Relaxed structures from a DFT study of Fe on Hf's site in HfO2 (P21/c)

They can include metastable forms, forms that only their symmetry keeps from distorting, and reference structures, such as a clean host or a free molecule. Many lattices were held, and may come from another functional. Learned potentials proposed many of the starting structures, and made any amorphous part.

A supercell with the defect (1 Fe, 47 Hf and 96 O atoms, charge +1, net moment 3 μB), relaxed in HSE06:
144
Lattice="-4.2489 10.3633 -5.2169 4.2489 10.3633 5.2169 11.0918 -5.1816 -5.2374" pbc="T T T"
Hf 7.766 5.397 -8.91
O 6.184 6.512 -7.958
O 6.649 3.84 -7.74
O 6.628 9.031 -7.719
O 8.51 0.915 -7.11
O 8.48 11.246 -7.052
O 3.37 6.064 -7.041
O 8.497 6.062 -7.049
Hf 5.089 4.967 -6.759
Hf 5.079 10.158 -6.747
Hf 7.32 2.377 -6.328
Hf 2.196 7.557 -6.319
Hf 7.314 7.567 -6.317
O 9.016 -1.71 -6.036
O 3.896 3.474 -6.021
O 9.02 3.479 -6.021
O -1.296 8.622 -5.981
O 3.884 8.666 -6.017
O 9.015 8.66 -6.026
O 10.837 1.239 -5.356
O 5.749 1.263 -5.366
O 5.737 6.445 -5.354
O 10.864 -3.979 -5.338
O 10.87 6.446 -5.347
O 0.599 6.466 -5.331
O 0.644 11.635 -5.349
O 5.736 11.64 -5.329
O 6.217 3.926 -5.126
O 1.035 9.124 -5.127
O 6.204 9.114 -5.108
O 8.061 1.698 -4.459
O 2.913 6.91 -4.426
O 8.06 6.881 -4.449
O -2.159 12.05 -4.435
O 8.093 12.043 -4.45
O 2.929 12.112 -4.411
Hf 4.654 2.807 -4.162
Hf 9.754 7.99 -4.165
Hf 9.779 13.168 -4.163
Hf 9.762 -2.383 -4.144
Hf 9.769 2.804 -4.146
Hf -0.397 8.012 -4.083
Hf 4.645 7.994 -4.144
Hf -0.471 13.171 -4.137
Hf 4.623 13.217 -4.107
Hf 6.883 0.208 -3.718
Hf 11.973 0.201 -3.703
Hf 1.764 5.395 -3.695
Hf 6.876 5.4 -3.714
Hf 12.021 5.391 -3.69
Hf 11.973 10.547 -3.732
Hf 1.768 10.604 -3.69
Hf 6.866 10.589 -3.7
Hf 6.877 15.764 -3.7
O 8.582 -0.883 -3.413
O 3.469 4.3 -3.426
O 8.579 4.283 -3.4
O -1.618 9.475 -3.386
O 3.464 9.498 -3.411
O 8.571 9.467 -3.403
O 8.585 14.655 -3.416
O 3.413 14.733 -3.32
O 5.314 6.512 -2.759
O 10.43 11.676 -2.792
O 5.289 1.312 -2.739
O 10.413 1.334 -2.729
O 0.193 6.519 -2.727
O 10.444 6.512 -2.74
O 0.195 11.689 -2.728
O 5.311 11.721 -2.73
O 5.292 16.883 -2.719
O 5.789 -1.334 -2.504
O 0.653 3.822 -2.499
O 5.78 3.833 -2.514
O 10.907 3.845 -2.496
O 0.693 9.033 -2.49
O 5.768 9.038 -2.49
O 10.916 9.036 -2.526
O 0.672 14.188 -2.502
O 5.741 14.242 -2.472
O 2.508 0.847 -1.808
O 7.616 0.9 -1.831
O 2.494 6.041 -1.818
O 12.766 6.037 -1.824
O 7.633 6.077 -1.842
O 2.509 11.259 -1.813
O 7.624 11.252 -1.83
O 2.325 16.644 -1.716
Hf 4.241 -0.175 -1.566
Hf -0.874 15.359 -1.574
Hf -0.897 4.958 -1.527
Hf 4.215 4.958 -1.549
Hf 9.336 4.97 -1.539
Hf 4.206 10.139 -1.513
Hf 9.332 10.141 -1.547
Hf -0.883 10.155 -1.507
Hf 4.204 15.357 -1.495
Hf 1.323 2.354 -1.076
Hf 6.449 2.39 -1.089
Hf 11.553 2.368 -1.087
Hf 1.333 7.548 -1.068
Hf 11.569 7.537 -1.108
Hf 6.45 7.56 -1.106
Hf 1.321 12.745 -1.086
Hf 6.434 12.738 -1.098
O 3.035 3.452 -0.813
O 8.131 3.515 -0.758
O 13.275 3.476 -0.784
O 3.042 8.636 -0.799
O 8.149 8.666 -0.793
O 3.006 13.888 -0.771
Fe 1.466 18.009 -0.85
O 4.894 6.457 -0.189
O -0.087 16.898 -0.223
O 9.992 6.438 -0.126
O 4.869 11.635 -0.125
O 0.234 3.897 0.117
O 10.458 3.924 0.13
O 5.329 3.952 0.103
O 0.245 9.105 0.127
O 10.468 9.104 0.092
O 0.214 14.32 0.104
O 5.336 14.307 0.104
O 0.35 19.414 0.116
O 5.342 9.11 0.151
O 2.037 6.892 0.788
O 7.18 6.893 0.787
O 12.301 6.89 0.778
O 2.081 12.084 0.803
O 7.183 12.06 0.784
O 2.067 17.321 0.774
Hf 3.789 7.924 1.097
Hf 8.897 7.98 1.067
Hf 3.79 13.16 1.083
Hf 5.932 5.436 1.489
Hf 6.031 10.566 1.515
O 2.547 4.235 1.825
O 2.671 9.477 1.822
O 7.729 9.475 1.825
O 2.614 14.692 1.792
O 4.268 6.315 2.273
O 4.468 11.642 2.493
O 4.947 8.797 2.848
Hf 3.403 10.08 3.696
